Relaxed structures from a DFT study of the reaction Si-O + H2 → Si-H + H-O of one molecule with one Si-O bond in fluorosilicate glass (SiOF) with 7% F (modelled as Si36F8O68)

They can include metastable forms, forms that only their symmetry keeps from distorting, and reference structures, such as a clean host or a free molecule. Many lattices were held, and may come from another functional. Learned potentials proposed many of the starting structures, and made any amorphous part.

A cell of the film with the gas or its products, at a minimum along the reaction's path (8 F, 2 H, 68 O and 36 Si atoms), relaxed in r2SCAN+rVV10:
114
Lattice="11.5914 -0.0916 -0.1831 -0.0939 12.4355 0.1593 -0.1826 0.161 11.8605" pbc="T T T"
O 4.968 0.002 -0.025
O 10.61 0.762 0.265
F 5.882 7.176 0.293
Si 0.805 7.464 0.274
O 2.045 8.513 0.269
Si 8.876 4.24 0.374
O 1.376 5.974 0.525
O 8.873 11.111 0.594
Si 10.406 11.596 0.598
Si 2.801 5.27 0.752
Si 7.404 10.51 0.774
O 7.765 3.253 1.005
O 2.579 3.743 1.23
Si 6.201 3.017 1.266
O 11.385 7.783 1.277
O 7.494 8.966 1.256
Si 5.472 0.065 1.518
O 9.486 5.138 1.566
Si 6.549 7.709 1.624
O 6.053 1.531 1.836
O 6.53 11.37 1.847
F 3.572 6.075 1.881
O 11.064 11.255 2.024
O 7.38 6.507 2.297
F 0.82 2.259 2.441
F 5.683 4.036 2.358
Si 2.104 3.162 2.655
O 5.391 8.149 2.655
O 4.142 12.275 2.693
Si 8.783 5.909 2.812
Si 11.198 7.71 2.884
O 9.744 7.12 3.242
O 3.283 2.253 3.263
O 11.208 9.167 3.545
Si 10.684 10.686 3.479
O 1.721 4.41 3.576
Si 3.636 0.753 3.738
O 0.764 6.87 3.709
O 9.089 10.87 3.751
O 8.595 4.938 4.094
Si 5.215 7.858 4.228
O 2.291 0.064 4.254
Si 0.965 5.48 4.504
F 5.24 6.306 4.526
O 3.811 8.445 4.738
O 11.129 4.802 4.767
O 6.754 11.717 4.777
O 4.733 0.802 4.928
O -0.16 11.567 4.851
O 6.453 8.548 5.008
Si 8.304 11.358 5.089
Si 9.635 4.423 5.236
H 0.901 2.422 5.34
O 9.527 2.818 5.344
Si 1.333 11.621 5.439
O 9.154 0.202 5.541
H 1.607 2.559 5.529
O 1.947 10.132 5.531
Si 5.466 11.997 5.717
O 1.883 5.739 5.804
O 4.498 10.713 5.832
Si 3.401 9.528 5.863
O 8.29 10.113 6.134
Si 9.548 1.542 6.333
Si 7.404 8.775 6.285
O 8.355 7.502 6.449
O 9.333 5.106 6.677
O 1.327 12.278 6.907
O 11.012 1.431 7.005
O 3.023 3.782 7.227
O 5.99 12.342 7.202
Si 2.216 5.178 7.269
O 3.35 8.821 7.306
O 8.43 1.776 7.461
Si 8.91 6.427 7.51
F 6.495 8.935 7.575
Si 0.678 0.761 7.854
O 4.334 1.593 7.925
F 0.842 4.901 8.029
O 3.042 6.301 8.079
Si 3.158 2.606 8.345
O 10.145 7.088 8.3
O 1.026 7.957 8.29
Si 5.446 0.524 8.387
O 1.767 1.799 8.434
Si 2.643 7.847 8.371
O 7.741 6.095 8.572
Si 7.986 2.019 8.974
Si 11.26 8.011 8.979
O 10.856 9.591 9.027
O 7.737 3.577 9.212
O 0.006 12.247 9.184
O 6.619 1.21 9.262
O 4.687 11.804 9.467
O 3.561 3.314 9.738
Si 7.26 5.036 9.679
O 5.647 5.045 9.791
O 3.122 8.259 9.851
O 9.141 1.522 9.98
Si 0.063 10.866 9.999
O 1.612 10.411 10.157
F 0.036 2.375 10.447
Si 4.481 4.295 10.627
O -0.118 7.632 10.701
Si 2.63 9.388 10.9
Si 10.255 2.061 11.014
Si 4.934 11.341 10.991
O 7.99 5.335 11.105
O 6.441 10.78 11.21
O 3.516 5.412 11.283
O 11.013 10.995 11.278
O 3.906 10.184 11.436
O 9.873 3.498 11.62
O 5.18 3.396 11.777

A cell of the film with the gas or its products, at a minimum along the reaction's path (8 F, 2 H, 68 O and 36 Si atoms), relaxed in r2SCAN+rVV10:
114
Lattice="11.5914 -0.0916 -0.1831 -0.0939 12.4355 0.1593 -0.1826 0.161 11.8605" pbc="T T T"
O 5.098 0.003 -0.041
F 5.987 7.148 0.249
Si 0.902 7.48 0.238
O 2.102 8.575 0.226
O 10.763 0.716 0.301
Si 8.999 4.189 0.377
O 1.523 6.005 0.449
O 8.973 11.099 0.551
Si 10.518 11.546 0.57
Si 2.925 5.28 0.728
Si 7.511 10.482 0.728
O 7.883 3.189 0.976
O 7.613 8.933 1.192
Si 6.323 2.961 1.268
O 2.653 3.784 1.263
O 11.491 7.739 1.267
Si 5.59 0.026 1.506
O 9.573 5.097 1.575
Si 6.656 7.69 1.575
F 3.69 6.101 1.848
O 6.638 11.321 1.82
O 6.181 1.483 1.86
O 11.178 11.125 1.973
O 7.473 6.49 2.265
F 0.967 2.215 2.444
F 5.831 4 2.355
O 5.503 8.153 2.603
Si 2.235 3.135 2.674
O 4.254 12.225 2.674
Si 8.862 5.884 2.805
Si 11.304 7.641 2.873
O 3.455 2.231 3.202
O 9.834 7.088 3.231
Si 10.817 10.606 3.451
O 11.349 9.089 3.558
Si 3.773 0.734 3.707
O 1.853 4.295 3.706
O 0.842 6.751 3.674
O 9.225 10.801 3.734
O 8.649 4.925 4.092
O 2.403 0.108 4.24
Si 5.345 7.842 4.175
F 5.375 6.285 4.45
Si 1.026 5.396 4.534
O 11.182 4.698 4.741
O 3.948 8.414 4.719
O -0.02 11.526 4.791
O 6.899 11.692 4.756
O 4.875 0.769 4.892
O 6.591 8.525 4.947
Si 8.445 11.313 5.067
Si 9.679 4.378 5.23
O 9.506 2.781 5.353
Si 1.466 11.608 5.391
O 9.312 0.148 5.511
O 2.104 10.129 5.452
Si 5.609 11.972 5.692
H 6.329 4.058 5.827
Si 3.539 9.509 5.831
O 4.651 10.68 5.814
O 1.868 5.73 5.866
O 8.409 10.075 6.121
Si 7.509 8.745 6.249
Si 9.687 1.493 6.306
O 8.444 7.464 6.429
H 6.438 3.945 6.556
O 9.429 5.079 6.67
O 11.209 1.462 6.858
O 1.458 12.232 6.874
O 3.069 3.768 7.228
O 6.118 12.339 7.178
Si 2.275 5.168 7.312
O 3.442 8.813 7.277
O 8.659 1.611 7.531
Si 9.003 6.4 7.497
F 6.571 8.907 7.518
Si 0.796 0.74 7.79
O 4.44 1.592 7.858
F 0.943 4.899 8.147
O 3.144 6.295 8.073
Si 5.552 0.535 8.345
Si 3.256 2.579 8.322
O 10.242 7.065 8.273
Si 2.739 7.844 8.349
O 1.121 7.943 8.267
O 1.885 1.742 8.429
O 7.84 6.078 8.572
Si 11.349 7.999 8.947
Si 8.122 1.972 8.986
O 10.939 9.578 8.966
O 7.934 3.554 9.12
O 0.04 12.239 9.089
O 6.704 1.242 9.23
O 4.791 11.824 9.436
O 3.678 3.255 9.726
Si 7.402 4.975 9.654
O 5.792 4.931 9.785
O 3.206 8.274 9.829
Si 0.136 10.867 9.923
O 9.175 1.478 10.099
O 1.695 10.438 10.076
F 0.095 2.306 10.404
Si 4.605 4.22 10.625
O -0.044 7.646 10.677
Si 2.702 9.424 10.851
Si 5.035 11.351 10.958
Si 10.359 2.012 11.054
O 8.13 5.262 11.083
O 6.534 10.762 11.171
O 11.099 10.987 11.208
O 3.658 5.356 11.273
O 3.978 10.218 11.392
O 10.029 3.459 11.667
O 5.274 3.321 11.794

A cell of the film with the gas or its products, at a minimum along the reaction's path (8 F, 2 H, 68 O and 36 Si atoms), relaxed in r2SCAN+rVV10:
114
Lattice="11.5914 -0.0916 -0.1831 -0.0939 12.4355 0.1593 -0.1826 0.161 11.8605" pbc="T T T"
O 5.503 3.251 0.164
O 2.149 8.679 0.21
F 5.593 7.447 0.288
Si 0.954 7.582 0.279
O 10.679 0.713 0.354
Si 9.053 4.076 0.353
O 1.59 6.101 0.353
O 8.909 11.108 0.482
Si 7.438 10.511 0.638
Si 10.454 11.543 0.563
Si 2.955 5.357 0.728
O 8.009 2.975 0.922
O 7.513 8.965 1.1
O 2.602 3.889 1.285
Si 5.508 0.038 1.439
Si 6.468 2.895 1.384
Si 6.473 7.818 1.547
O 9.438 5.08 1.553
O 0.09 7.863 1.602
O 6.528 11.303 1.733
O 6.177 1.422 1.925
F 3.672 6.171 1.889
O 7.28 6.51 2.014
O 11.038 11.053 1.982
F 0.769 2.339 2.272
O 4.098 12.271 2.521
Si 2.053 3.199 2.625
F 6.21 3.909 2.568
Si 8.675 6.011 2.639
O 5.51 8.327 2.732
O 9.631 7.258 2.951
Si 11.19 7.664 2.95
O 3.198 2.213 3.166
Si 10.607 10.588 3.463
Si 3.541 0.695 3.581
O 8.986 10.729 3.638
O 1.63 4.309 3.701
O 11.2 9.1 3.674
O 8.422 5.255 4.041
O 0.498 6.695 3.968
O 2.093 12.402 4.203
Si 5.124 8.02 4.262
F 4.988 6.462 4.488
Si 0.719 5.241 4.649
O 3.718 8.724 4.622
O 6.464 11.454 4.564
O 11.288 11.496 4.618
O 10.873 4.431 4.671
O 4.599 0.743 4.806
Si 8.061 11.309 4.846
O 8.653 0.36 5.036
Si 9.328 4.532 5.162
O 6.293 8.556 5.234
O 8.734 3.036 5.306
Si 1.203 11.729 5.367
H 10.737 1.583 5.483
Si 5.354 11.979 5.634
O 1.805 10.261 5.693
Si 9.304 1.604 5.8
Si 3.268 9.617 5.901
O 1.47 5.377 6.068
O 8.175 10.249 6.073
O 4.349 10.801 6.072
Si 7.321 8.921 6.415
O 1.294 0.213 6.523
O 9.326 5.315 6.577
O 8.324 7.701 6.626
O 6.197 0.051 6.812
H -0.124 2.462 6.941
O 3.257 8.699 7.212
O 9.03 1.487 7.38
O 2.89 3.64 7.521
Si 2.052 5.018 7.526
Si 8.887 6.522 7.558
F 6.501 9.189 7.743
O 0.234 2.284 7.818
Si 1.021 0.878 7.977
O 4.858 1.937 7.99
O 2.984 6.229 8.059
Si 5.784 0.639 8.258
Si 2.601 7.776 8.35
O 0.986 7.905 8.344
O 10.108 7.096 8.431
Si 3.448 2.504 8.541
F 0.83 4.913 8.534
O 7.731 6.035 8.572
O 2.434 1.251 8.67
Si 8.44 1.921 8.807
O 8.019 3.476 8.858
Si 11.24 8.049 9.039
O 10.85 9.634 8.97
O 0.078 12.273 9.039
O 7.113 1.038 9.086
O 4.893 11.98 9.309
Si 7.432 4.806 9.564
O 5.838 4.711 9.797
O 3.149 8.258 9.789
O 9.539 1.623 9.937
Si 0.1 10.911 9.896
O 3.69 3.164 9.991
O 1.644 10.428 9.996
F 0.448 2.22 10.734
Si 4.664 4.18 10.77
O -0.127 7.8 10.796
Si 2.696 9.468 10.769
Si 5.042 11.461 10.826
O 8.18 5.04 10.989
Si 10.563 2.031 11.106
O 6.513 10.823 11.065
O 3.963 10.331 11.201
O 11.093 11.054 11.195
O 3.761 5.397 11.33
O 4.92 0.254 11.724
O 10.199 3.474 11.722

A cell of the film after the reaction (8 F, 2 H, 68 O and 36 Si atoms), relaxed in r2SCAN+rVV10:
114
Lattice="11.5914 -0.0916 -0.1831 -0.0939 12.4355 0.1593 -0.1826 0.161 11.8605" pbc="T T T"
O 10.323 3.304 -0.092
O 5.503 3.204 0.026
O 2.121 8.647 0.189
O 10.787 0.705 0.298
O 1.581 6.071 0.343
Si 0.928 7.547 0.253
F 5.684 7.463 0.277
Si 8.996 4.096 0.358
O 8.912 11.181 0.462
Si 10.476 11.544 0.545
Si 2.98 5.383 0.72
Si 7.453 10.56 0.657
O 7.944 3.033 0.981
O 7.549 9.02 1.143
Si 6.377 2.931 1.335
O 2.697 3.906 1.294
Si 5.483 0.05 1.458
O 9.4 5.142 1.509
O 0.032 7.836 1.554
Si 6.502 7.868 1.568
O 6.556 11.369 1.749
O 6.087 1.473 1.914
F 3.668 6.252 1.855
O 11.03 11.07 1.977
O 7.287 6.576 2.105
F 0.811 2.387 2.223
F 6.001 3.996 2.441
Si 2.108 3.209 2.616
O 4.099 12.236 2.565
Si 8.677 6.005 2.675
O 5.481 8.387 2.7
Si 11.213 7.655 2.93
O 9.671 7.208 3.042
O 3.217 2.191 3.168
Si 10.605 10.581 3.454
Si 3.543 0.68 3.613
O 11.224 9.101 3.631
O 8.984 10.708 3.636
O 1.7 4.321 3.694
O 0.596 6.722 3.904
O 8.422 5.162 4.026
Si 5.093 8.041 4.222
O 2.088 12.406 4.243
F 4.946 6.479 4.416
O 10.914 4.486 4.588
Si 0.769 5.269 4.601
O 3.689 8.741 4.598
O 6.463 11.438 4.577
O 11.282 11.474 4.618
O 4.601 0.73 4.839
Si 8.065 11.295 4.854
O 8.657 0.334 5.057
Si 9.389 4.488 5.138
O 6.268 8.541 5.207
O 8.868 2.98 5.32
Si 1.183 11.725 5.391
H 10.815 1.419 5.527
O 1.794 10.263 5.734
Si 5.357 11.956 5.652
Si 9.402 1.536 5.832
Si 3.256 9.606 5.901
O 1.496 5.434 6.033
O 8.169 10.211 6.064
O 4.346 10.779 6.083
Si 7.312 8.88 6.38
O 1.239 0.207 6.548
O 9.381 5.29 6.546
O 8.314 7.651 6.553
O 6.095 12.444 7.001
O 3.262 8.649 7.187
O 9.003 1.418 7.394
O 2.908 3.615 7.406
Si 2.086 5 7.457
Si 8.9 6.498 7.502
F 6.505 9.116 7.723
O 0.123 2.257 7.759
Si 0.97 0.894 7.983
O 4.853 1.91 7.996
O 2.981 6.189 8.08
Si 5.766 0.605 8.279
Si 2.604 7.748 8.339
O 0.991 7.871 8.322
H 0.212 2.952 8.425
O 10.105 7.101 8.379
Si 3.441 2.514 8.483
F 0.85 4.789 8.461
O 7.752 6.012 8.524
O 2.394 1.295 8.646
Si 8.405 1.893 8.796
O 7.978 3.449 8.811
O 10.869 9.622 8.945
Si 11.24 8.034 9.006
O 7.085 1.012 9.117
O 0.068 12.279 9.077
O 4.86 11.962 9.335
Si 7.413 4.792 9.511
O 5.811 4.746 9.714
O 3.147 8.239 9.777
O 3.626 3.255 9.901
Si 0.105 10.893 9.893
O 9.494 1.642 9.952
O 1.653 10.417 9.986
F 0.378 2.377 10.636
Si 4.646 4.214 10.696
O -0.136 7.756 10.758
Si 2.689 9.441 10.764
Si 5.017 11.442 10.852
O 8.138 5.004 10.951
Si 10.534 2.06 11.099
O 6.499 10.833 11.094
O 3.96 10.289 11.216
O 11.092 10.992 11.197
O 3.789 5.432 11.322
O 4.865 0.227 11.75

A cell of the film after the gas was taken out (8 F, 68 O and 36 Si atoms), relaxed in r2SCAN+rVV10:
112
Lattice="11.5914 -0.0916 -0.1831 -0.0939 12.4355 0.1593 -0.1826 0.161 11.8605" pbc="T T T"
O 4.969 0.014 -0.016
O 10.614 0.752 0.301
F 5.87 7.173 0.282
Si 0.794 7.487 0.26
O 2.016 8.557 0.252
Si 8.879 4.229 0.391
O 1.384 6.005 0.505
O 8.869 11.107 0.58
Si 10.405 11.582 0.595
Si 2.797 5.292 0.769
Si 7.4 10.508 0.759
O 7.76 3.241 1.002
O 7.492 8.961 1.229
Si 6.196 3.004 1.268
O 2.546 3.779 1.271
O 11.372 7.786 1.268
Si 5.476 0.058 1.526
O 9.479 5.125 1.588
Si 6.545 7.709 1.607
O 6.534 11.362 1.844
O 6.055 1.524 1.854
F 3.548 6.101 1.908
O 11.068 11.198 2.007
F 5.678 4.038 2.347
O 7.373 6.508 2.284
F 0.852 2.203 2.437
O 5.395 8.158 2.643
Si 2.106 3.139 2.679
O 4.151 12.256 2.706
Si 8.768 5.912 2.819
Si 11.196 7.686 2.875
O 3.323 2.252 3.243
O 9.732 7.124 3.24
Si 10.703 10.652 3.475
O 11.236 9.135 3.559
Si 3.657 0.756 3.74
O 1.691 4.311 3.682
O 0.747 6.802 3.664
O 9.11 10.845 3.758
O 8.566 4.955 4.108
Si 5.231 7.861 4.216
O 2.292 0.11 4.263
Si 0.936 5.449 4.528
F 5.265 6.308 4.51
O 3.829 8.441 4.737
O 11.095 4.8 4.804
O -0.138 11.552 4.832
O 6.783 11.72 4.784
O 4.755 0.798 4.928
O 6.47 8.555 4.991
Si 8.33 11.348 5.094
O 9.473 2.816 5.336
Si 9.596 4.42 5.25
Si 1.35 11.628 5.426
O 9.191 0.187 5.545
O 1.981 10.146 5.502
Si 5.491 11.996 5.72
O 1.842 5.768 5.824
O 4.53 10.706 5.835
Si 3.424 9.53 5.857
O 8.303 10.105 6.142
Si 9.576 1.541 6.32
Si 7.406 8.774 6.281
O 8.343 7.492 6.45
O 9.292 5.088 6.697
O 11.077 1.477 6.925
O 1.347 12.271 6.901
O 2.973 3.783 7.216
O 6.002 12.355 7.206
Si 2.186 5.189 7.281
O 3.348 8.823 7.299
O 8.499 1.741 7.493
Si 8.895 6.423 7.519
F 6.486 8.936 7.562
Si 0.69 0.767 7.829
O 4.353 1.63 7.915
F 0.818 4.921 8.055
O 3.029 6.304 8.088
Si 3.154 2.617 8.339
O 10.142 7.085 8.288
O 1.017 7.971 8.277
Si 5.454 0.551 8.382
O 1.783 1.778 8.448
Si 2.634 7.855 8.366
O 7.734 6.11 8.596
Si 8.012 2.02 8.985
Si 11.249 8.019 8.964
O 10.839 9.598 9.006
O -0.038 12.259 9.137
O 7.764 3.584 9.193
O 6.631 1.228 9.258
O 4.682 11.841 9.465
O 3.551 3.335 9.729
Si 7.27 5.03 9.689
O 5.658 5.028 9.812
O 3.103 8.277 9.846
O 9.136 1.524 10.025
Si 0.042 10.884 9.966
O 1.596 10.44 10.12
F 0.042 2.355 10.475
Si 4.481 4.287 10.64
O -0.132 7.648 10.689
Si 2.607 9.419 10.879
Si 10.262 2.053 11.049
Si 4.924 11.363 10.985
O 8.005 5.322 11.114
O 6.428 10.788 11.2
O 11.002 11.014 11.248
O 3.531 5.405 11.316
O 3.884 10.213 11.416
O 9.89 3.493 11.655
O 5.167 3.363 11.78

A cell of the film with the gas or its products, at a minimum along the reaction's path (8 F, 2 H, 68 O and 36 Si atoms), relaxed in r2SCAN+rVV10:
114
Lattice="11.5914 -0.0916 -0.1831 -0.0939 12.4355 0.1593 -0.1826 0.161 11.8605" pbc="T T T"
O 5.003 -0.01 -0.021
O 2.02 8.555 0.247
O 10.648 0.717 0.319
F 5.89 7.141 0.269
Si 0.815 7.467 0.256
Si 8.908 4.19 0.385
O 1.426 5.99 0.48
O 8.884 11.081 0.578
Si 10.424 11.546 0.591
Si 2.829 5.261 0.75
Si 7.419 10.473 0.754
O 7.79 3.189 0.979
O 7.514 8.924 1.219
Si 6.231 2.957 1.273
O 2.559 3.759 1.269
O 11.398 7.739 1.276
Si 5.5 0.021 1.525
O 9.489 5.089 1.588
Si 6.561 7.677 1.596
O 6.548 11.316 1.842
O 6.093 1.479 1.867
F 3.594 6.07 1.88
O 11.091 11.137 1.994
O 7.384 6.475 2.277
F 5.736 3.996 2.358
F 0.877 2.183 2.451
O 5.409 8.128 2.629
Si 2.135 3.118 2.682
O 4.166 12.226 2.696
Si 8.777 5.878 2.817
Si 11.212 7.643 2.882
O 3.358 2.229 3.23
O 9.744 7.087 3.238
Si 10.726 10.609 3.469
O 11.255 9.091 3.567
Si 3.683 0.732 3.732
O 1.734 4.286 3.695
O 0.756 6.757 3.68
O 9.134 10.805 3.749
O 8.569 4.922 4.106
Si 5.258 7.83 4.204
O 2.316 0.099 4.264
Si 0.942 5.401 4.537
F 5.294 6.276 4.496
O 3.86 8.405 4.742
O 11.1 4.724 4.779
O -0.111 11.522 4.814
O 6.805 11.682 4.774
O 4.786 0.769 4.915
O 6.503 8.525 4.966
Si 8.353 11.312 5.083
Si 9.597 4.38 5.247
O 9.442 2.781 5.356
Si 1.376 11.599 5.413
O 9.214 0.151 5.527
O 2.011 10.119 5.472
Si 5.517 11.967 5.712
O 4.555 10.678 5.833
O 1.818 5.725 5.851
Si 3.447 9.503 5.851
H 6.006 3.615 6.125
O 8.326 10.073 6.136
Si 9.597 1.496 6.318
Si 7.426 8.743 6.266
O 8.361 7.461 6.444
H 6.619 3.598 6.549
O 9.321 5.066 6.69
O 11.114 1.449 6.882
O 1.369 12.223 6.896
O 2.992 3.759 7.229
O 6.031 12.33 7.197
Si 2.196 5.159 7.304
O 3.353 8.807 7.297
O 8.556 1.644 7.528
Si 8.91 6.395 7.514
F 6.491 8.904 7.537
Si 0.707 0.733 7.811
O 4.349 1.578 7.881
F 0.848 4.886 8.11
O 3.049 6.285 8.084
Si 3.169 2.575 8.332
O 10.152 7.056 8.292
O 1.027 7.938 8.277
Si 5.467 0.527 8.365
O 1.793 1.744 8.439
Si 2.645 7.834 8.363
O 7.743 6.079 8.586
Si 8.034 1.977 8.996
Si 11.26 7.991 8.964
O 10.849 9.569 8.994
O -0.042 12.231 9.112
O 6.622 1.236 9.245
O 7.837 3.556 9.156
O 4.709 11.815 9.457
O 3.584 3.261 9.733
Si 7.305 4.982 9.675
O 5.696 4.943 9.807
O 3.111 8.258 9.845
Si 0.048 10.86 9.948
O 9.107 1.475 10.085
O 1.606 10.425 10.103
F 0.025 2.294 10.441
Si 4.51 4.221 10.639
O -0.123 7.629 10.691
Si 2.615 9.408 10.87
Si 4.947 11.34 10.978
Si 10.271 2.01 11.063
O 8.038 5.277 11.101
O 6.446 10.754 11.194
O 11.01 10.99 11.231
O 3.561 5.351 11.294
O 3.894 10.201 11.406
O 9.932 3.461 11.663
O 5.18 3.313 11.799

A cell of the film after the reaction (8 F, 2 H, 68 O and 36 Si atoms), relaxed in r2SCAN+rVV10:
114
Lattice="11.5914 -0.0916 -0.1831 -0.0939 12.4355 0.1593 -0.1826 0.161 11.8605" pbc="T T T"
O 5.423 3.225 0.007
O 4.851 -0.004 0.231
Si 0.785 7.481 0.247
O 10.685 0.706 0.261
F 6.01 7.152 0.316
O 2.029 8.519 0.303
Si 8.944 4.255 0.417
O 1.362 5.977 0.374
Si 10.361 11.549 0.592
Si 2.739 5.207 0.655
O 8.794 11.23 0.781
Si 7.351 10.562 0.957
O 7.823 3.333 1.132
O 2.374 3.707 1.126
Si 6.276 3.014 1.34
O 11.407 7.729 1.303
O 7.505 9.003 1.373
O 9.596 5.171 1.576
Si 5.44 0.101 1.741
Si 6.622 7.684 1.674
F 3.513 5.95 1.823
O 6.166 1.531 1.914
O 11.157 11.098 1.909
F 0.032 2.943 2.069
O 6.442 11.346 2.069
O 7.491 6.507 2.344
Si 1.567 3.133 2.399
F 5.675 3.983 2.46
O 2.158 1.681 2.727
O 5.413 8.028 2.683
O 4.259 0.056 2.842
Si 8.898 5.907 2.852
Si 11.314 7.664 2.921
O 9.85 7.116 3.324
Si 10.95 10.662 3.438
O 1.671 4.206 3.591
O 11.435 9.126 3.583
Si 3.366 1.145 3.673
O 0.855 6.748 3.682
H 4.66 3.061 3.752
O 9.388 10.872 3.85
O 8.702 4.894 4.103
O 4.18 2.399 4.268
Si 5.348 7.808 4.277
Si 1.037 5.369 4.512
F 5.423 6.266 4.629
O 0.259 11.688 4.573
O 3.964 8.38 4.847
O 2.697 0.385 4.921
O 11.203 4.777 4.873
O 6.628 8.551 4.937
O 7.061 11.681 4.977
Si 8.609 11.28 5.213
H 5.214 0.698 5.279
O 9.602 2.739 5.339
Si 9.703 4.352 5.271
O 2.2 10.23 5.486
Si 1.544 11.7 5.539
O 9.5 0.077 5.722
O 2.028 5.623 5.758
Si 3.587 9.537 5.911
O 4.76 10.636 5.879
Si 5.743 11.916 5.901
Si 7.566 8.698 6.241
O 8.57 9.956 6.157
Si 9.702 1.524 6.403
O 8.402 7.346 6.391
O 9.363 4.983 6.73
O 1.126 12.057 7.048
O 11.159 1.576 7.108
O 3.124 3.752 7.3
Si 2.314 5.144 7.266
O 3.4 8.87 7.365
O 8.509 1.73 7.466
Si 8.959 6.341 7.514
F 6.634 8.887 7.512
O 6.175 12.114 7.46
Si 0.718 0.733 7.947
O 4.517 1.551 7.854
F 0.919 4.891 7.996
O 3.091 6.321 8.058
Si 3.308 2.515 8.335
O 10.188 7.057 8.268
O 1.053 7.947 8.271
O 1.948 1.655 8.431
Si 2.67 7.859 8.38
Si 5.565 0.496 8.496
O 7.793 6.072 8.601
Si 11.271 8.032 8.928
O 10.863 9.614 8.896
Si 8.1 2.006 8.989
O 7.876 3.569 9.227
O 6.724 1.24 9.348
O -0.03 12.322 9.318
Si 7.337 5.003 9.708
O 4.677 11.95 9.668
O 3.725 3.141 9.767
O 5.724 4.962 9.825
O 3.087 8.279 9.88
O 9.284 1.495 9.951
Si -0.02 10.86 9.991
O 1.528 10.42 10.221
F 0.154 2.416 10.552
Si 4.555 4.203 10.647
O -0.151 7.74 10.683
Si 2.583 9.409 10.926
Si 10.341 2.04 11.039
O 8.04 5.326 11.142
O 3.519 5.297 11.233
O 10.769 10.881 11.202
Si 4.868 11.411 11.171
O 6.376 10.857 11.403
O 3.843 10.216 11.479
O 9.863 3.459 11.618

A cell of the film with the gas or its products, at a minimum along the reaction's path (8 F, 2 H, 68 O and 36 Si atoms), relaxed in r2SCAN+rVV10:
114
Lattice="11.5914 -0.0916 -0.1831 -0.0939 12.4355 0.1593 -0.1826 0.161 11.8605" pbc="T T T"
O 4.935 0.094 -0.056
F 5.816 7.24 0.231
Si 0.753 7.572 0.217
O 1.955 8.665 0.213
O 10.583 0.816 0.288
Si 8.847 4.275 0.345
O 1.37 6.098 0.442
O 8.813 11.187 0.539
Si 10.355 11.644 0.554
Si 2.769 5.368 0.718
Si 7.35 10.572 0.709
O 7.734 3.257 0.923
Si 6.176 3.044 1.239
O 2.492 3.867 1.236
O 11.331 7.838 1.234
O 7.45 9.021 1.165
Si 5.431 0.115 1.491
O 9.417 5.168 1.557
Si 6.497 7.777 1.552
O 6.027 1.57 1.841
O 6.475 11.406 1.803
F 3.532 6.173 1.853
O 11.022 11.225 1.954
O 7.322 6.575 2.23
F 5.707 4.092 2.327
F 0.817 2.275 2.401
Si 2.069 3.214 2.643
O 5.353 8.234 2.592
O 4.096 12.319 2.66
Si 8.708 5.971 2.778
Si 11.149 7.735 2.84
O 3.296 2.328 3.186
O 9.681 7.177 3.194
Si 10.662 10.698 3.43
O 11.191 9.181 3.53
O 0.694 6.849 3.633
Si 3.616 0.831 3.692
O 1.659 4.371 3.667
O 9.07 10.895 3.716
O 8.495 5.025 4.073
O 2.244 0.207 4.225
Si 5.208 7.931 4.167
Si 0.873 5.497 4.5
F 5.257 6.376 4.451
O 11.419 11.519 4.591
O 11.026 4.835 4.743
O 3.81 8.494 4.714
O 6.749 11.793 4.738
O 4.717 0.864 4.877
O 6.452 8.629 4.928
Si 8.294 11.414 5.048
Si 9.526 4.483 5.212
O 9.385 2.882 5.314
O 1.961 10.219 5.419
Si 1.314 11.695 5.371
O 9.165 0.251 5.484
H 6.173 3.942 5.514
Si 5.457 12.069 5.674
O 1.749 5.824 5.813
Si 3.393 9.602 5.813
O 4.505 10.773 5.795
H 6.268 3.451 6.069
O 8.262 10.181 6.109
Si 7.365 8.849 6.234
Si 9.543 1.597 6.275
O 8.298 7.567 6.417
O 9.25 5.167 6.656
O 11.06 1.552 6.84
O 1.304 12.311 6.857
O 2.92 3.865 7.204
O 5.967 12.438 7.159
Si 2.125 5.265 7.269
O 3.288 8.916 7.263
O 8.498 1.742 7.483
Si 8.843 6.494 7.484
F 6.422 9.007 7.499
Si 0.649 0.828 7.769
O 4.311 1.707 7.85
O 2.98 6.393 8.045
F 0.776 4.999 8.075
O 0.96 8.046 8.233
Si 5.412 0.636 8.33
Si 3.109 2.679 8.302
O 10.088 7.15 8.261
Si 2.577 7.941 8.325
O 1.744 1.829 8.398
O 7.677 6.178 8.556
Si 11.194 8.093 8.924
Si 7.985 2.074 8.954
O 10.778 9.67 8.954
O 7.779 3.651 9.116
O -0.109 12.332 9.071
O 6.578 1.326 9.211
O 4.639 11.93 9.418
Si 7.243 5.074 9.639
O 3.51 3.362 9.709
O 5.633 5.027 9.773
O 3.039 8.361 9.809
Si -0.022 10.962 9.908
O 9.069 1.576 10.035
O 1.535 10.527 10.064
F -0.012 2.383 10.422
Si 4.446 4.316 10.611
O -0.181 7.734 10.651
Si 2.546 9.514 10.832
Si 4.879 11.448 10.937
Si 10.223 2.107 11.027
O 7.973 5.366 11.067
O 6.378 10.861 11.15
O 10.937 11.091 11.19
O 3.506 5.456 11.267
O 3.826 10.308 11.362
O 9.881 3.56 11.621
O 5.111 3.408 11.775
